Relaxed structures from a DFT study of these cases:
- HfCl4 adsorbed on a full inhibitor layer of 3-hexyne (bound by hexyne + H* → C6H11*; 2.7 per nm²) on amorphous MoO3 with 4.1 OH per nm² (a model of molybdenum's native oxide)
- the reaction O-[C6H11]* + HfCl4 → O-HfCl3* + [C6H11]Cl at a full inhibitor layer of 3-hexyne (bound by hexyne + H* → C6H11*; 2.7 per nm²) on amorphous MoO3 with 4.1 OH per nm² (a model of molybdenum's native oxide)
- the reaction O-H* + HfCl4 → O-HfCl3* + HCl at a full inhibitor layer of 3-hexyne (bound by hexyne + H* → C6H11*; 2.7 per nm²) on amorphous MoO3 with 4.1 OH per nm² (a model of molybdenum's native oxide)
- HfCl4 adsorbed on a full inhibitor layer of 3-hexyne (bound by hexyne + H* → C6H11*; 2.7 per nm²), less one molecule per cell, on amorphous MoO3 with 4.1 OH per nm² (a model of molybdenum's native oxide)
- the reaction O-H* + HfCl4 → O-HfCl3* + HCl at a full inhibitor layer of 3-hexyne (bound by hexyne + H* → C6H11*; 2.7 per nm²), less one molecule per cell, on amorphous MoO3 with 4.1 OH per nm² (a model of molybdenum's native oxide)
- the reaction O-[C6H11]* + HfCl4 → O-HfCl3* + [C6H11]Cl at a full inhibitor layer of 3-hexyne (bound by hexyne + H* → C6H11*; 2.7 per nm²), less one molecule per cell, on amorphous MoO3 with 4.1 OH per nm² (a model of molybdenum's native oxide)

They can include metastable forms and reference structures, such as a clean host or a free molecule. Learned potentials proposed many of the starting structures, and made any amorphous part.

A slab (C24H46Mo24O75), relaxed in r2SCAN+rVV10 with the first 43 atoms held:
169
Lattice="13 0 0 -6.5 11.2583 0 0 0 30" pbc="T T F"
O -2.151 4.494 6
O -0.95 9.185 7.229
O 8.567 1.091 7.396
Mo -2.117 4.834 7.626
O -1.539 6.527 7.747
O 6.435 5.624 7.984
O 9.152 5.327 8.115
O -0.499 4.087 8.322
O 10.257 3.019 8.43
O 5.813 8.746 8.506
O 2.169 2.164 8.592
O 3.189 4.625 8.637
Mo -1.074 8.255 8.609
O 0.763 7.199 8.722
Mo 8.963 1.84 8.828
O 2.924 8.847 8.979
O 7.749 3.328 9.081
Mo 7.602 5.463 9.164
O -2.623 8.65 9.317
O 4.824 2.537 9.488
Mo 2.947 3.269 9.6
O 0.022 9.267 9.84
O 9.829 0.616 9.915
O -0.38 1.605 9.937
O 7.693 7.056 9.885
Mo 1.635 8.255 9.87
Mo -0.291 3.282 9.985
O -5.095 9.765 10.029
O 7.378 1.193 10.089
Mo 6.277 8.704 10.109
O -2.503 11.09 10.23
Mo 6.331 2.698 10.397
O 1.331 3.843 10.587
O 6.424 4.612 10.554
O -1.199 6.78 10.633
O 5.244 7.024 10.683
O 5.21 9.742 10.908
Mo -3.538 9.984 10.949
O 9.081 5.018 10.977
O -1.529 3.874 11.064
O 2.178 7.141 11.236
O 3.85 4.557 11.278
O 2.118 9.838 11.312
O 3.036 2.05 11.463
Mo 9.017 0.259 11.624
O 9.059 2.454 11.731
Mo 4.896 5.767 11.885
O -2.709 8.595 11.982
O 5.968 2.438 12.055
Mo 9.647 4.051 12.313
Mo -1.506 7.238 12.252
O 7.2 8.254 12.351
O -4.087 10.88 12.364
O 10.318 0.208 12.666
O 7.521 0.509 12.847
O 0.159 7.758 12.769
O -2.152 5.772 12.949
O 0.813 1.935 13
Mo 2.707 1.672 13.129
O 6.104 5.085 13.054
O 3.92 6.69 13.079
Mo 1.958 7.105 13.204
O 11.098 3.156 13.51
O 4.548 0.751 13.615
O 8.568 4.42 13.628
O 1.488 5.619 13.836
O 3.227 3.064 13.915
Mo 6.268 1.179 13.98
Mo 7.096 8.397 14.075
Mo -0.514 2.321 14.263
O -1.859 8.029 14.432
O 2.214 8.236 14.469
O 5.78 9.506 14.506
O 6.542 2.857 14.649
O 6.833 6.789 14.789
O -4.386 8.957 14.802
O 2.139 0.705 14.945
Mo 6.59 4.774 14.918
H 2.839 9.663 14.973
H -2.261 10.714 14.992
O 11.931 0.88 15.094
O 6.561 0.224 15.334
O 3.294 10.474 15.327
O 0.238 3.304 15.406
O 5.107 4.894 15.668
Mo -2.624 8.245 15.949
O -2.496 10.337 15.861
H 2.371 5.746 15.999
O -3.472 6.721 16.215
Mo 4.917 10.335 16.194
O -2.028 4.429 16.315
O 7.729 4.816 16.296
H -0.117 5.801 16.482
Mo -4.371 11.031 16.463
O -6.101 10.609 16.678
C 0.602 6.536 16.837
O 4.771 8.8 16.863
C 2.017 6.085 16.977
O -1.171 8.054 17.027
H 1.925 8.935 17.142
H 5.981 2.484 17.248
Mo 9.568 4.841 17.157
C 0.17 7.765 17.152
H 2.668 6.906 17.284
H 7.302 7.448 17.326
H 7.985 0.944 17.448
O -3.866 9.224 17.39
H 0.458 9.841 17.443
H -0.704 2.324 17.469
O 11.04 0.147 17.641
H 1.537 4.068 17.605
H 5.499 0.843 17.679
O 2.491 0.865 17.69
O 9.012 3.126 17.745
C 0.976 8.91 17.684
C 2.151 4.904 17.942
C 6.045 1.721 18.026
H 3.189 4.564 17.977
C 7.506 1.372 18.332
H 6.052 5.37 18.313
H 4.981 6.769 18.316
C 7.536 7.763 18.34
C -0.993 2.084 18.487
C -4.532 8.703 18.499
O -3.02 5.571 18.637
C 11.344 0.935 18.694
C 8.292 2.578 18.755
H 5.542 2.11 18.914
C 5.669 6.187 18.931
H 1.84 5.176 18.954
H 7.539 0.612 19.117
H -0.477 4.028 19.129
C 1.244 8.806 19.186
H -2.008 9.723 19.186
C 6.807 7.06 19.45
H 1.789 7.888 19.417
H 1.518 2.512 19.524
H 4.717 9.535 19.466
H 1.847 9.65 19.528
C -0.594 3.034 19.568
H 5.106 5.746 19.754
H 0.312 8.796 19.755
C -4.053 9.304 19.779
H -4.324 10.368 19.792
H -2.234 8.124 19.905
H 9.792 0.28 19.978
C 10.885 0.359 19.996
C 8.319 3.121 19.984
H 7.518 6.439 20.011
C -2.54 9.171 19.963
H 8.891 4.036 20.119
H 6.413 7.789 20.165
C 5.001 10.24 20.249
C 0.714 2.616 20.252
H -1.391 3.117 20.314
H 6.092 10.302 20.257
H -4.583 8.827 20.605
H 11.138 1.051 20.8
H 0.595 1.652 20.753
H -2.236 9.572 20.931
H 7.157 1.616 20.964
H 1.011 3.356 20.998
H 5.785 3.717 20.978
C 7.622 2.579 21.185
H 4.671 9.834 21.206
C 6.564 3.548 21.723
H 8.361 2.396 21.976
H 7.009 4.516 21.961
H 6.097 3.157 22.63

A slab (C24H46Mo24O75), relaxed in r2SCAN+rVV10 with the first 43 atoms held:
169
Lattice="13 0 0 -6.5 11.2583 0 0 0 30" pbc="T T F"
O -2.151 4.494 6
O -0.95 9.185 7.229
O 8.567 1.091 7.396
Mo -2.117 4.834 7.626
O -1.539 6.527 7.747
O 6.435 5.624 7.984
O 9.152 5.327 8.115
O -0.499 4.087 8.322
O 10.257 3.019 8.43
O 5.813 8.746 8.506
O 2.169 2.164 8.592
O 3.189 4.625 8.637
Mo -1.074 8.255 8.609
O 0.763 7.199 8.722
Mo 8.963 1.84 8.828
O 2.924 8.847 8.979
O 7.749 3.328 9.081
Mo 7.602 5.463 9.164
O -2.623 8.65 9.317
O 4.824 2.537 9.488
Mo 2.947 3.269 9.6
O 0.022 9.267 9.84
O 9.829 0.616 9.915
O -0.38 1.605 9.937
O 7.693 7.056 9.885
Mo 1.635 8.255 9.87
Mo -0.291 3.282 9.985
O -5.095 9.765 10.029
O 7.378 1.193 10.089
Mo 6.277 8.704 10.109
O -2.503 11.09 10.23
Mo 6.331 2.698 10.397
O 1.331 3.843 10.587
O 6.424 4.612 10.554
O -1.199 6.78 10.633
O 5.244 7.024 10.683
O 5.21 9.742 10.908
Mo -3.538 9.984 10.949
O 9.081 5.018 10.977
O -1.529 3.874 11.064
O 2.178 7.141 11.236
O 3.85 4.557 11.278
O 2.118 9.838 11.312
O 3.019 2.054 11.486
Mo 9.02 0.258 11.622
O 9.054 2.455 11.725
Mo 4.898 5.766 11.888
O -2.705 8.596 11.98
O 5.966 2.437 12.055
Mo 9.641 4.05 12.311
Mo -1.502 7.236 12.251
O 7.225 8.254 12.34
O -4.087 10.883 12.366
O 10.318 0.21 12.668
O 7.518 0.507 12.836
O 0.165 7.753 12.757
O -2.148 5.768 12.95
O 0.818 1.97 13.084
O 6.108 5.099 13.051
O 3.916 6.69 13.083
Mo 2.706 1.673 13.153
Mo 1.961 7.094 13.203
O 11.069 3.135 13.519
O 4.553 0.741 13.627
O 8.556 4.422 13.619
O 1.479 5.607 13.828
O 3.258 3.052 13.939
Mo 6.274 1.175 13.977
Mo 7.133 8.395 14.064
Mo -0.546 2.344 14.315
O -1.824 8.028 14.408
O 2.203 8.224 14.472
O 5.818 9.506 14.496
O 6.561 2.85 14.651
O 6.867 6.793 14.778
O -4.34 8.947 14.791
Mo 6.629 4.767 14.922
O 2.163 0.691 14.985
H 2.862 9.636 14.953
H -2.231 10.704 15.026
O 11.945 0.883 15.136
O 6.582 0.217 15.327
O 3.327 10.443 15.305
O 0.111 3.376 15.477
O 5.132 4.903 15.65
Mo -2.58 8.227 15.929
O -2.467 10.314 15.89
H 2.411 5.758 15.975
O -3.392 6.667 16.179
Mo 4.935 10.292 16.193
O 7.743 4.833 16.294
H -0.079 5.781 16.521
Mo -4.354 10.983 16.479
O 10.47 3.901 16.641
O -6.082 10.554 16.687
C 0.647 6.525 16.843
O 4.779 8.747 16.839
H 7.859 2.311 17.026
C 2.065 6.075 16.963
O -1.123 8.046 16.997
H 5.458 1.488 17.06
C 0.22 7.766 17.117
H 2.023 8.852 17.167
H 0.582 9.847 17.177
H 2.713 6.897 17.275
H 7.299 7.343 17.292
H -0.61 2.087 17.429
O -3.861 9.14 17.377
H 5.55 3.187 17.548
Mo 9.508 5.025 17.451
O 11.041 0.076 17.65
H 1.636 4.035 17.556
C 1.021 8.936 17.592
O 2.496 0.787 17.735
C 5.839 2.171 17.82
H 3.275 4.57 17.93
C 2.229 4.881 17.906
C 7.359 2.041 17.96
H 7.62 0.995 18.149
H 6.073 5.3 18.278
H 4.956 6.661 18.31
C 7.548 7.648 18.306
C -0.973 2.003 18.449
O -2.468 5.88 18.506
C -4.531 8.602 18.469
C 11.274 0.916 18.691
H -0.607 4.027 18.712
O 8.562 4.03 18.733
H 5.337 1.929 18.758
H 1.915 5.128 18.923
C 5.668 6.093 18.911
C 7.892 2.899 19.075
C 1.109 9.021 19.116
H -2.135 9.906 19.158
C -0.541 3.124 19.33
C 6.784 6.993 19.426
H 1.69 9.895 19.416
H 0.536 3.007 19.51
H 1.596 8.133 19.525
H 4.453 9.551 19.509
H 0.119 9.101 19.567
H 5.13 5.62 19.735
H 9.554 0.365 19.786
H -2.158 8.27 19.83
C -4.105 9.224 19.759
H -4.504 10.247 19.797
C 10.637 0.403 19.944
C -2.586 9.27 19.922
H 7.468 6.403 20.049
H 6.36 7.759 20.086
H 6.763 0.758 20.182
C 4.655 10.267 20.307
C 7.731 2.655 20.385
H 10.654 3.413 20.501
H 5.735 10.288 20.471
C -1.264 3.387 20.644
H -4.564 8.671 20.579
H 10.808 1.102 20.756
H -2.32 9.677 20.899
C 7.036 1.469 20.965
H -0.96 4.361 21.03
H 5.055 2.352 21.12
H 8.13 3.388 21.081
H 4.177 9.903 21.217
H -1.031 2.645 21.409
H 7.726 0.941 21.636
C 5.787 1.86 21.762
H 5.317 0.981 22.208
H 6.041 2.552 22.567

A slab (C24H46Mo24O75), relaxed in r2SCAN+rVV10 with the first 43 atoms held:
169
Lattice="13 0 0 -6.5 11.2583 0 0 0 30" pbc="T T F"
O -2.151 4.494 6
O -0.95 9.185 7.229
O 8.567 1.091 7.396
Mo -2.117 4.834 7.626
O -1.539 6.527 7.747
O 6.435 5.624 7.984
O 9.152 5.327 8.115
O -0.499 4.087 8.322
O 10.257 3.019 8.43
O 5.813 8.746 8.506
O 2.169 2.164 8.592
O 3.189 4.625 8.637
Mo -1.074 8.255 8.609
O 0.763 7.199 8.722
Mo 8.963 1.84 8.828
O 2.924 8.847 8.979
O 7.749 3.328 9.081
Mo 7.602 5.463 9.164
O -2.623 8.65 9.317
O 4.824 2.537 9.488
Mo 2.947 3.269 9.6
O 0.022 9.267 9.84
O 9.829 0.616 9.915
O -0.38 1.605 9.937
O 7.693 7.056 9.885
Mo 1.635 8.255 9.87
Mo -0.291 3.282 9.985
O -5.095 9.765 10.029
O 7.378 1.193 10.089
Mo 6.277 8.704 10.109
O -2.503 11.09 10.23
Mo 6.331 2.698 10.397
O 1.331 3.843 10.587
O 6.424 4.612 10.554
O -1.199 6.78 10.633
O 5.244 7.024 10.683
O 5.21 9.742 10.908
Mo -3.538 9.984 10.949
O 9.081 5.018 10.977
O -1.529 3.874 11.064
O 2.178 7.141 11.236
O 3.85 4.557 11.278
O 2.118 9.838 11.312
O 3.028 2.054 11.489
Mo 9.027 0.256 11.625
O 9.062 2.45 11.726
Mo 4.895 5.768 11.888
O -2.71 8.594 11.976
O 5.97 2.432 12.055
Mo -1.503 7.237 12.25
Mo 9.643 4.048 12.31
O 7.198 8.277 12.361
O -4.086 10.888 12.365
O 10.325 0.198 12.669
O 7.532 0.505 12.846
O 0.165 7.757 12.755
O 6.11 5.101 13.042
O -2.147 5.77 12.951
O 0.856 2.026 13.111
O 3.914 6.692 13.085
Mo 2.731 1.67 13.159
Mo 1.963 7.104 13.205
O 11.094 3.146 13.503
O 4.571 0.705 13.61
O 8.561 4.413 13.62
O 1.479 5.624 13.843
O 3.327 3.033 13.943
Mo 6.279 1.168 13.978
Mo 7.121 8.389 14.09
Mo -0.529 2.367 14.324
O -1.832 8.023 14.392
O 2.208 8.245 14.465
O 6.538 2.849 14.647
O 5.784 9.447 14.574
O 6.874 6.777 14.776
O -4.347 8.935 14.82
Mo 6.601 4.759 14.919
O 2.201 0.682 14.994
H 2.874 9.63 14.981
H -2.209 10.662 15.01
O 11.992 0.846 15.051
O 6.587 0.23 15.342
O 3.325 10.445 15.337
O 0.085 3.372 15.533
O 5.099 4.915 15.635
Mo -2.571 8.197 15.923
O -2.438 10.277 15.878
H 2.421 5.66 16.005
O -3.377 6.62 16.159
Mo 4.934 10.385 16.224
O 10.279 3.657 16.329
O 7.706 4.827 16.292
H -0.017 5.769 16.549
Mo -4.321 10.963 16.483
O -6.052 10.574 16.703
H 0.901 9.744 16.798
C 0.704 6.522 16.856
H 7.859 2.319 17.044
C 2.117 6.063 16.975
O -1.105 7.992 16.97
O 4.793 8.925 17.044
H 5.45 1.609 17.066
C 0.249 7.756 17.112
H 2.796 6.889 17.197
Mo 9.601 4.885 17.265
H 7.338 7.322 17.32
O -3.809 9.109 17.393
O 11.065 0.347 17.551
H 5.58 3.299 17.578
H 2.048 8.709 17.635
C 0.99 8.968 17.566
O 2.559 0.75 17.744
C 5.839 2.272 17.838
H 1.612 4.109 17.777
C 7.354 2.104 17.988
H 3.301 4.572 18.001
C 2.275 4.945 18.009
H -1.343 2.676 18.099
H 7.585 1.06 18.218
O -2.133 5.546 18.191
H 5.675 5.671 18.167
C 7.63 7.591 18.333
C -4.436 8.534 18.494
O 8.667 4.056 18.668
C 11.098 0.814 18.817
H 5.32 2.03 18.767
H 4.896 7.12 18.787
H -0.539 9.887 18.812
C 0.483 9.511 18.902
C 11.421 2.107 18.994
H 2.043 5.299 19.016
C 5.584 6.315 19.046
C 7.917 2.991 19.062
H 1.113 10.335 19.24
H 6.043 9.812 19.392
C 6.949 6.86 19.453
H 3.575 10.337 19.45
H -0.15 4.376 19.627
H -1.979 8.02 19.584
H 0.496 8.738 19.673
H -3.535 10.057 19.651
H 5.145 5.721 19.85
H 7.577 6.022 19.779
C -3.894 9.035 19.797
C 4.31 11.038 19.859
H 6.644 1.003 20.289
C -1.495 2.821 20.294
H 0.677 2.981 20.324
H 6.853 7.514 20.326
C -2.767 8.142 20.326
C 5.577 10.277 20.262
C 7.723 2.844 20.382
H 10.66 3.52 20.354
C -0.199 3.625 20.416
H -4.703 9.08 20.53
H -3.143 7.146 20.562
H 10.352 0.255 20.728
H 6.304 10.957 20.712
C 6.94 1.751 21.027
H 8.163 3.592 21.037
H 5.342 9.493 20.985
H 11.4 2.127 21.132
H 5.012 2.753 21.054
H -2.329 8.57 21.23
H -0.152 4.138 21.377
H 7.578 1.232 21.753
C 5.698 2.276 21.755
H 5.167 1.465 22.257
H 5.974 3.017 22.508

A slab (C24Cl3H45HfMo24O75), relaxed in r2SCAN+rVV10 with the first 43 atoms held:
172
Lattice="13 0 0 -6.5 11.2583 0 0 0 30" pbc="T T F"
O -2.151 4.494 6
O -0.95 9.185 7.229
O 8.567 1.091 7.396
Mo -2.117 4.834 7.626
O -1.539 6.527 7.747
O 6.435 5.624 7.984
O 9.152 5.327 8.115
O -0.499 4.087 8.322
O 10.257 3.019 8.43
O 5.813 8.746 8.506
O 2.169 2.164 8.592
O 3.189 4.625 8.637
Mo -1.074 8.255 8.609
O 0.763 7.199 8.722
Mo 8.963 1.84 8.828
O 2.924 8.847 8.979
O 7.749 3.328 9.081
Mo 7.602 5.463 9.164
O -2.623 8.65 9.317
O 4.824 2.537 9.488
Mo 2.947 3.269 9.6
O 0.022 9.267 9.84
O 9.829 0.616 9.915
O -0.38 1.605 9.937
O 7.693 7.056 9.885
Mo 1.635 8.255 9.87
Mo -0.291 3.282 9.985
O -5.095 9.765 10.029
O 7.378 1.193 10.089
Mo 6.277 8.704 10.109
O -2.503 11.09 10.23
Mo 6.331 2.698 10.397
O 1.331 3.843 10.587
O 6.424 4.612 10.554
O -1.199 6.78 10.633
O 5.244 7.024 10.683
O 5.21 9.742 10.908
Mo -3.538 9.984 10.949
O 9.081 5.018 10.977
O -1.529 3.874 11.064
O 2.178 7.141 11.236
O 3.85 4.557 11.278
O 2.118 9.838 11.312
O 3.014 2.078 11.495
Mo 9.012 0.258 11.628
O 9.059 2.448 11.708
Mo 4.894 5.771 11.892
O -2.713 8.585 11.972
O 5.973 2.443 12.052
Mo 9.651 4.039 12.297
Mo -1.508 7.227 12.255
O 7.282 8.29 12.389
O -4.091 10.877 12.373
O 10.3 0.204 12.688
O 0.157 7.765 12.748
O 7.511 0.497 12.844
O -2.132 5.738 12.942
O 6.126 5.125 13.03
Mo 2.731 1.658 13.147
O 3.914 6.7 13.086
O 0.826 1.878 13.159
Mo 1.966 7.143 13.196
O 11.09 3.061 13.483
O 4.523 0.778 13.572
O 8.564 4.395 13.607
O 1.49 5.678 13.874
Mo 6.244 1.132 13.987
O 3.195 3.039 13.987
Mo 7.158 8.414 14.109
Mo -0.551 2.311 14.351
O -1.835 7.984 14.4
O 2.223 8.323 14.418
O 5.81 9.499 14.509
O 6.546 2.802 14.652
O 6.912 6.801 14.776
Mo 6.657 4.727 14.901
O -4.358 9.046 14.921
H 2.867 9.665 15.018
O 2.208 0.655 15.145
O 12.001 0.844 15.219
O 6.518 0.156 15.328
O 3.341 10.45 15.418
O 0.092 3.4 15.468
O 5.158 4.893 15.629
H 2.728 6.065 15.874
Mo -2.463 8.246 15.972
O -2.479 10.162 16.065
O 10.277 3.649 16.245
O 7.769 4.797 16.236
O -3.341 6.653 16.212
Mo 4.979 10.276 16.226
H 0.21 5.9 16.258
Mo -4.227 10.777 16.453
C 0.876 6.625 16.719
O -5.949 10.416 16.704
O 4.851 8.72 16.846
C 2.301 6.227 16.867
O -0.981 8.01 16.986
C 0.362 7.783 17.15
H 1.794 4.152 17.235
Mo 9.764 4.945 17.204
H 7.131 7.258 17.228
H 8.504 2.091 17.316
H 2.887 7.023 17.33
H 6.115 1.224 17.358
H 2.033 9.052 17.404
H 6.162 2.991 17.484
O -3.83 8.916 17.546
H 3.478 4.564 17.581
C 2.451 4.921 17.647
O 11.174 0.038 17.724
H 0.488 9.816 17.723
H -1.085 2.414 17.882
C 1.059 8.895 17.874
O 2.659 0.558 17.962
C 6.437 2.06 17.981
O -1.842 5.446 18.034
H 5.855 5.093 18.132
C 7.942 1.994 18.25
H 4.867 6.544 18.223
C 7.461 7.395 18.252
C -4.522 8.226 18.507
H 8.196 1.014 18.662
O 8.782 4.243 18.651
H 2.199 5.061 18.698
C 5.526 5.893 18.797
C 11.293 0.703 18.891
H 5.904 2.03 18.931
C 11.691 1.99 18.859
H 0.013 4.408 19.075
C 8.372 3.066 19.208
C 6.713 6.669 19.336
H 4.478 9.135 19.257
C 1.235 8.602 19.365
H -1.989 7.73 19.493
H 1.875 7.73 19.514
H 4.951 5.443 19.606
Hf 3.167 0.837 19.797
H 0.274 8.4 19.842
H 0.961 3.184 19.924
H 7.385 5.984 19.866
C -3.993 8.47 19.887
H 1.691 9.453 19.877
H 6.018 9.717 19.88
C -1.186 2.894 20.034
C 0.05 3.78 19.963
H -3.703 9.524 19.956
H 10.929 3.542 20.054
H 6.365 7.388 20.086
C 4.939 9.722 20.051
H 3.304 11.127 20.14
C 4.399 11.149 20.087
Cl 3.689 3.036 20.244
C -2.779 7.614 20.236
H -3.051 6.556 20.258
Cl -1.435 10.883 20.367
C 8.348 2.999 20.546
H -4.787 8.326 20.622
H 7.567 1.017 20.731
H 0.114 4.43 20.838
H 11.237 0.408 20.985
H -1.208 2.327 20.968
H 4.74 9.221 21
H 8.668 3.886 21.089
Cl 1.381 0.382 21.206
H -2.379 7.891 21.214
C 7.933 1.825 21.368
H 8.81 1.429 21.899
H 5.965 2.558 21.916
C 6.866 2.186 22.403
H 6.597 1.318 23.007
H 7.228 2.967 23.076

A slab (C24Cl4H46HfMo24O75), relaxed in r2SCAN+rVV10 with the first 43 atoms held:
174
Lattice="13 0 0 -6.5 11.2583 0 0 0 30" pbc="T T F"
O -2.151 4.494 6
O -0.95 9.185 7.229
O 8.567 1.091 7.396
Mo -2.117 4.834 7.626
O -1.539 6.527 7.747
O 6.435 5.624 7.984
O 9.152 5.327 8.115
O -0.499 4.087 8.322
O 10.257 3.019 8.43
O 5.813 8.746 8.506
O 2.169 2.164 8.592
O 3.189 4.625 8.637
Mo -1.074 8.255 8.609
O 0.763 7.199 8.722
Mo 8.963 1.84 8.828
O 2.924 8.847 8.979
O 7.749 3.328 9.081
Mo 7.602 5.463 9.164
O -2.623 8.65 9.317
O 4.824 2.537 9.488
Mo 2.947 3.269 9.6
O 0.022 9.267 9.84
O 9.829 0.616 9.915
O -0.38 1.605 9.937
O 7.693 7.056 9.885
Mo 1.635 8.255 9.87
Mo -0.291 3.282 9.985
O -5.095 9.765 10.029
O 7.378 1.193 10.089
Mo 6.277 8.704 10.109
O -2.503 11.09 10.23
Mo 6.331 2.698 10.397
O 1.331 3.843 10.587
O 6.424 4.612 10.554
O -1.199 6.78 10.633
O 5.244 7.024 10.683
O 5.21 9.742 10.908
Mo -3.538 9.984 10.949
O 9.081 5.018 10.977
O -1.529 3.874 11.064
O 2.178 7.141 11.236
O 3.85 4.557 11.278
O 2.118 9.838 11.312
O 2.996 2.065 11.46
Mo 9.014 0.26 11.625
O 9.039 2.454 11.723
Mo 4.917 5.752 11.88
O 5.991 2.447 12.054
O -2.617 8.681 12.08
Mo -1.505 7.246 12.24
Mo 9.618 4.044 12.321
O -4.133 10.891 12.324
O 7.333 8.269 12.449
O 10.327 0.218 12.65
O 7.535 0.488 12.881
O 0.121 7.689 12.886
O 6.115 5.064 13.041
O -2.243 5.863 13.003
Mo 2.698 1.668 13.13
O 0.807 1.952 13.099
O 3.951 6.689 13.074
Mo 1.995 7.059 13.198
O 4.551 0.76 13.43
O 11.07 3.219 13.478
O 8.529 4.39 13.634
O 1.57 5.545 13.793
O 3.246 3.035 13.94
Mo 6.212 1.123 13.951
Mo 7.213 8.342 14.181
Mo -0.567 2.389 14.292
O 2.245 8.185 14.463
O 6.503 2.788 14.642
O 5.89 9.45 14.605
O 6.907 6.702 14.824
O 2.312 0.565 14.886
Mo 6.582 4.716 14.914
O -4.286 8.835 14.992
H 2.914 9.65 14.988
O 11.874 0.946 15.087
O 6.345 0.118 15.315
O 3.359 10.48 15.285
O 0.114 3.397 15.459
O -1.567 7.959 15.466
O 5.058 4.875 15.563
H 0.508 6.261 15.74
H -1.769 10.5 15.811
Mo 4.951 10.357 16.232
O 10.311 3.769 16.277
H 2.98 6.084 16.324
H 2.122 4.545 16.439
O 7.624 4.66 16.365
O -2.471 10.198 16.416
H 1.197 8.455 16.461
Mo -4.341 11.058 16.487
O -3.653 6.505 16.566
Mo -2.778 8.122 16.636
O -6.112 10.759 16.621
H 4.917 1.87 16.844
C 0.867 6.285 16.767
C 2.202 5.546 16.866
O 4.72 8.844 16.914
H 7.364 1.991 16.974
C 0.985 7.701 17.213
H -0.02 1.866 17.306
Mo 9.413 4.699 17.337
H 0.109 5.769 17.363
H 5.287 3.452 17.539
H 7.159 7.422 17.55
O 2.448 1.033 17.584
O -4.237 9.31 17.625
O 11.061 0.208 17.658
C 5.357 2.377 17.705
C 6.806 1.932 17.91
H 2.52 5.463 17.908
H 5.042 6.191 17.89
H 1.235 10.16 18.102
H 6.822 0.881 18.211
C -0.577 2.039 18.216
O -2.014 7.803 18.191
C 11.379 1.236 18.487
O 8.568 3.488 18.458
H -0.091 4.06 18.469
C 7.027 7.988 18.47
C 0.866 8.154 18.451
H 4.738 2.134 18.568
O -2.41 5.326 18.556
C -5.161 9.034 18.641
C 7.52 2.766 18.934
C 5.392 6.159 18.924
C 0.865 9.559 18.939
H 2.034 2.915 18.97
H 6.177 5.401 19.001
C -0.13 3.156 19.088
H -0.175 9.861 19.121
H 5.097 8.25 19.334
H 9.513 0.925 19.414
C 5.916 7.52 19.362
H -5.712 10.933 19.382
H 4.559 5.836 19.551
C 10.499 1.296 19.697
C 1.251 2.964 19.725
Cl 0.552 6.933 19.72
C -5.109 10.078 19.719
H -4.079 10.442 19.753
H -0.86 3.346 19.873
H 10.366 2.337 19.996
H 2.734 9.545 20.04
Hf -2.131 6.714 20.062
C 7.248 2.836 20.247
C 1.687 9.813 20.195
H 5.837 1.227 20.301
H 1.292 2.042 20.311
H 1.46 3.802 20.394
H 6.251 7.469 20.398
H 1.638 10.868 20.47
H 4.518 3.358 20.568
H 4.714 10.703 20.57
Cl 8.662 6.219 20.737
H 7.841 3.521 20.846
C 11.056 0.483 20.862
C 6.202 2.033 20.942
H 1.303 9.237 21.037
Cl -2.051 8.866 21.079
C -5.528 9.677 21.128
H 12.015 0.889 21.191
H 6.411 9.453 21.204
C 5.027 2.897 21.416
H -4.964 8.814 21.478
H 10.37 0.495 21.711
Cl -1.174 5.305 21.706
H 6.655 1.552 21.817
H -5.32 10.508 21.804
H 4.304 2.292 21.965
H 5.372 3.697 22.073
